Relaxed surfaces of Ti4GeSi3 (P21/m)

Miller indices refer to the conventional cell with roughly a = 5.0 Å, b = 3.7 Å, c = 13.2 Å, beta = 90.0°. A slab's termination, or an adsorbate's site, needn't be the most stable one. Unless it was free, the lattice is the bulk crystal's, which may come from another functional.

A (014) slab with Ge16Ti16 beyond the crystal's formula (Ge22Si18Ti40), relaxed in r2SCAN:
80
Lattice="5.0179 0 0 -0.0151 19.6357 0 0 0 25.2664" pbc="T T F"
Ge 3.315 17.51 7.145
Ge 4.219 2.788 7.174
Ge 3.307 7.703 7.154
Ge 4.195 12.605 7.178
Ti 3.165 0.361 7.631
Ge 0.74 0.942 7.748
Ti 4.377 5.276 7.662
Ti 3.139 10.183 7.676
Ti 4.371 15.089 7.664
Ge 1.794 5.854 7.808
Ge 0.702 10.763 7.838
Ge 1.787 15.669 7.815
Ti 1.839 3.28 8.09
Ti 0.654 8.195 8.06
Ti 1.823 13.102 8.106
Ti 0.669 18.006 8.086
Ge 4.323 0.038 9.845
Si 3.154 4.934 9.812
Si 4.331 9.86 9.833
Si 3.157 14.74 9.813
Ti 4.376 2.652 9.933
Ti 3.201 7.51 9.904
Ti 4.358 12.442 9.936
Ti 3.149 17.317 9.887
Ti 1.868 0.615 10.432
Ti 0.591 5.476 10.378
Ti 1.891 10.45 10.423
Ti 0.603 15.318 10.409
Si 1.773 3.169 10.594
Ge 0.792 8.065 10.593
Si 1.757 12.997 10.611
Si 0.774 17.887 10.597
Si 3.226 2.223 12.238
Si 3.229 12.033 12.239
Si 4.244 7.145 12.257
Ge 4.227 16.961 12.259
Ti 3.184 4.784 12.371
Ti 4.368 9.719 12.403
Ti 3.139 14.589 12.364
Ti 4.377 19.56 12.436
Ti 0.626 2.788 12.83
Ti 1.864 7.76 12.902
Ti 0.635 12.63 12.863
Ti 1.819 17.564 12.895
Si 1.792 0.49 13.029
Ge 0.776 5.387 13.007
Si 1.774 10.316 13.027
Si 0.759 15.204 13.009
Si 4.228 4.461 14.669
Si 3.246 9.351 14.655
Ge 4.211 14.284 14.673
Si 3.229 19.179 14.673
Ti 3.15 2.098 14.834
Ti 3.112 11.899 14.843
Ti 4.4 7.031 14.858
Ti 4.411 16.873 14.888
Ti 0.642 0.061 15.334
Ti 0.645 9.907 15.33
Ge 0.694 2.675 15.421
Ti 1.853 5.032 15.38
Si 0.672 12.488 15.434
Ti 1.802 14.838 15.362
Si 1.846 7.609 15.453
Si 1.849 17.415 15.454
Ti 4.334 4.343 17.18
Ti 3.18 9.246 17.16
Ti 4.349 14.154 17.206
Ti 3.164 19.068 17.177
Ge 4.301 11.585 17.429
Ge 4.277 1.771 17.518
Ge 3.216 6.68 17.452
Ge 3.208 16.495 17.458
Ti 1.853 2.352 17.635
Ti 0.632 7.259 17.602
Ti 1.864 12.166 17.591
Ti 0.626 17.073 17.605
Ge 1.688 4.838 18.121
Ge 0.808 9.744 18.088
Ge 1.696 14.646 18.113
Ge 0.783 19.56 18.093

A (014) slab with Ge8Ti8 beyond the crystal's formula (Ge16Si24Ti40), relaxed in r2SCAN:
80
Lattice="5.0179 0 0 -0.0151 19.6357 0 0 0 25.2664" pbc="T T F"
Ge 4.246 2.758 7.187
Ge 3.271 7.66 7.171
Ge 4.191 12.608 7.18
Ge 3.281 17.49 7.163
Ti 3.116 0.369 7.637
Ti 4.416 5.273 7.666
Ti 3.143 10.167 7.671
Ti 4.409 15.108 7.669
Ge 0.705 10.757 7.83
Si 0.697 0.958 7.893
Si 1.831 5.853 7.933
Si 1.822 15.695 7.94
Ti 1.837 3.276 8.098
Ti 0.646 8.162 8.067
Ti 1.812 13.13 8.102
Ti 0.667 18.008 8.093
Ge 4.322 0.04 9.833
Si 3.155 4.932 9.799
Si 4.329 9.859 9.83
Si 3.154 14.744 9.798
Ti 4.38 2.648 9.939
Ti 3.196 7.503 9.911
Ti 4.36 12.443 9.935
Ti 3.146 17.316 9.897
Ti 1.866 0.619 10.426
Ti 0.595 5.477 10.37
Ti 1.89 10.449 10.423
Ti 0.605 15.322 10.401
Si 1.777 3.173 10.603
Ge 0.788 8.069 10.602
Si 1.759 12.997 10.608
Si 0.771 17.892 10.606
Si 3.227 2.224 12.241
Si 3.228 12.034 12.237
Si 4.243 7.146 12.262
Ge 4.229 16.962 12.262
Ti 3.183 4.787 12.368
Ti 4.367 9.719 12.405
Ti 3.138 14.591 12.359
Ti 4.377 19.563 12.434
Ti 0.625 2.786 12.833
Ti 1.865 7.757 12.907
Ti 0.636 12.629 12.861
Ti 1.82 17.561 12.898
Si 1.791 0.489 13.026
Ge 0.774 5.387 13.004
Si 1.775 10.315 13.029
Si 0.759 15.203 13.005
Si 4.232 4.456 14.66
Si 3.243 9.351 14.658
Ge 4.215 14.279 14.664
Si 3.225 19.176 14.663
Ti 3.152 2.094 14.841
Ti 3.113 11.9 14.843
Ti 4.398 7.026 14.866
Ti 4.407 16.871 14.896
Ti 0.638 0.065 15.327
Ti 0.643 9.906 15.331
Ge 0.696 2.673 15.433
Ti 1.856 5.033 15.369
Si 0.674 12.489 15.436
Ti 1.807 14.845 15.355
Si 1.849 7.604 15.468
Si 1.847 17.417 15.467
Ti 4.335 4.34 17.173
Ti 3.19 9.219 17.164
Ti 4.357 14.187 17.2
Ti 3.166 19.073 17.168
Si 3.181 6.654 17.327
Si 3.172 16.495 17.333
Si 4.32 1.755 17.373
Ge 4.298 11.591 17.437
Ti 1.902 2.344 17.629
Ti 0.594 7.241 17.598
Ti 1.86 12.181 17.595
Ti 0.587 17.075 17.601
Ge 1.721 4.859 18.103
Ge 0.811 9.74 18.086
Ge 1.731 14.689 18.096
Ge 0.757 19.591 18.08

A (014) slab with Ge8Ti8 beyond the crystal's formula (Ge16Si24Ti40), relaxed in r2SCAN:
80
Lattice="5.0179 0 0 -0.0151 19.6357 0 0 0 25.2664" pbc="T T F"
Ge 4.22 2.801 7.177
Ge 4.191 12.601 7.18
Ge 3.282 17.478 7.162
Si 3.257 7.657 7.262
Ti 3.17 0.354 7.628
Ge 0.744 0.944 7.741
Ti 4.415 5.307 7.672
Ti 3.145 10.148 7.674
Ti 4.413 15.099 7.667
Ge 0.705 10.754 7.828
Si 1.841 5.88 7.928
Si 1.825 15.682 7.939
Ti 1.833 3.31 8.087
Ti 0.634 8.168 8.062
Ti 1.812 13.123 8.101
Ti 0.664 17.983 8.091
Ge 4.324 0.04 9.843
Si 3.155 4.936 9.803
Si 4.328 9.861 9.836
Si 3.155 14.741 9.796
Ti 4.379 2.653 9.932
Ti 3.195 7.506 9.918
Ti 4.36 12.442 9.933
Ti 3.148 17.314 9.893
Ti 1.869 0.616 10.432
Ti 0.598 5.482 10.374
Ti 1.888 10.448 10.425
Ti 0.605 15.321 10.397
Si 1.777 3.17 10.592
Ge 0.786 8.071 10.604
Si 1.759 12.996 10.606
Si 0.772 17.893 10.603
Si 3.226 2.224 12.237
Si 3.228 12.034 12.236
Si 4.245 7.146 12.266
Ge 4.228 16.961 12.261
Ti 3.183 4.787 12.37
Ti 4.367 9.72 12.408
Ti 3.138 14.591 12.357
Ti 4.376 19.559 12.437
Ti 0.627 2.79 12.829
Ti 1.865 7.758 12.91
Ti 0.636 12.629 12.858
Ti 1.82 17.562 12.897
Si 1.791 0.489 13.03
Ge 0.775 5.388 13.006
Si 1.775 10.315 13.031
Si 0.758 15.203 13.001
Si 4.23 4.456 14.663
Si 3.243 9.353 14.66
Ge 4.217 14.277 14.662
Si 3.226 19.179 14.674
Ti 3.149 2.097 14.835
Ti 3.114 11.901 14.841
Ti 4.398 7.028 14.869
Ti 4.405 16.867 14.892
Ti 0.638 0.06 15.334
Ti 0.642 9.907 15.333
Ti 1.807 14.843 15.349
Ge 0.694 2.672 15.424
Ti 1.854 5.034 15.373
Si 0.674 12.487 15.431
Si 1.848 7.607 15.47
Si 1.847 17.413 15.463
Ti 4.339 4.366 17.176
Ti 3.191 9.226 17.166
Ti 4.369 14.181 17.204
Ti 3.17 19.038 17.18
Si 3.178 6.667 17.328
Si 3.162 16.469 17.339
Ge 4.298 11.595 17.438
Ge 4.274 1.769 17.526
Ti 1.848 2.359 17.638
Ti 0.589 7.249 17.599
Ti 1.858 12.2 17.592
Ti 0.587 17.041 17.594
Si 1.746 14.692 18.005
Ge 1.721 4.87 18.104
Ge 0.812 9.748 18.087
Ge 0.783 19.548 18.089

A (014) slab with Ge18Si6 beyond the crystal's formula (Ge24Si24Ti24), relaxed in r2SCAN:
72
Lattice="5.0179 0 0 -0.0151 19.6357 0 0 0 25.0265" pbc="T T F"
Si 2.012 12.677 7.494
Ge 4.173 3.786 7.616
Ge 0.602 7.404 7.593
Si 0.513 17.9 7.604
Ge 2.643 5.863 7.782
Ge 0.534 10.87 7.897
Ge 0.245 14.213 7.942
Ge 2.012 16.095 7.853
Ge 0.437 1.534 7.955
Ge 2.398 9.033 8.11
Ge 2.308 19.382 8.167
Si 1.727 3.574 8.266
Si 3.28 11.948 9.391
Ti 3.137 14.541 9.543
Ge 4.201 17.018 9.5
Si 4.268 7.028 9.677
Si 3.247 2.288 9.764
Ti 4.368 9.593 9.781
Ti 4.382 19.606 9.898
Ti 0.678 12.594 10.13
Ti 3.131 4.737 10.24
Si 0.762 15.244 10.235
Si 1.791 10.218 10.305
Ti 1.807 17.63 10.334
Ti 1.853 7.602 10.401
Si 1.792 0.555 10.56
Ti 0.615 2.817 10.554
Ge 0.691 5.334 10.591
Ge 4.238 14.261 11.887
Ti 3.114 11.887 11.975
Si 3.209 9.318 12.057
Si 3.202 19.164 12.146
Ti 4.396 16.875 12.177
Ti 3.17 2.1 12.404
Si 4.298 4.467 12.409
Ti 4.366 7.043 12.382
Ti 0.636 9.88 12.644
Si 0.705 12.456 12.618
Ti 1.832 14.823 12.622
Ti 0.607 0.047 12.849
Si 1.785 17.394 12.881
Si 1.793 7.605 12.97
Ge 0.764 2.662 13.14
Ti 1.889 5.036 13.051
Ge 4.312 11.589 14.436
Ti 4.387 14.106 14.473
Si 3.211 16.368 14.467
Ti 3.15 9.321 14.625
Si 3.212 6.705 14.722
Ti 3.181 18.928 14.693
Si 4.241 1.679 14.791
Ti 1.872 12.185 14.787
Ti 4.325 4.329 14.896
Ti 0.605 16.953 15.128
Ti 0.635 7.33 15.246
Si 0.735 9.895 15.349
Si 1.756 14.635 15.263
Ti 1.866 2.382 15.484
Ge 0.787 19.541 15.527
Si 1.723 4.974 15.635
Si 3.276 13.348 16.76
Ge 2.605 7.89 16.916
Ge 2.679 17.176 16.859
Ge 4.758 2.709 17.084
Ge 4.469 6.053 17.129
Ge 4.566 15.389 17.072
Ge 2.991 0.828 17.174
Ge 2.36 11.06 17.245
Ge 4.401 9.519 17.433
Ge 0.83 13.137 17.41
Si 4.475 18.659 17.423
Si 2.991 4.246 17.533
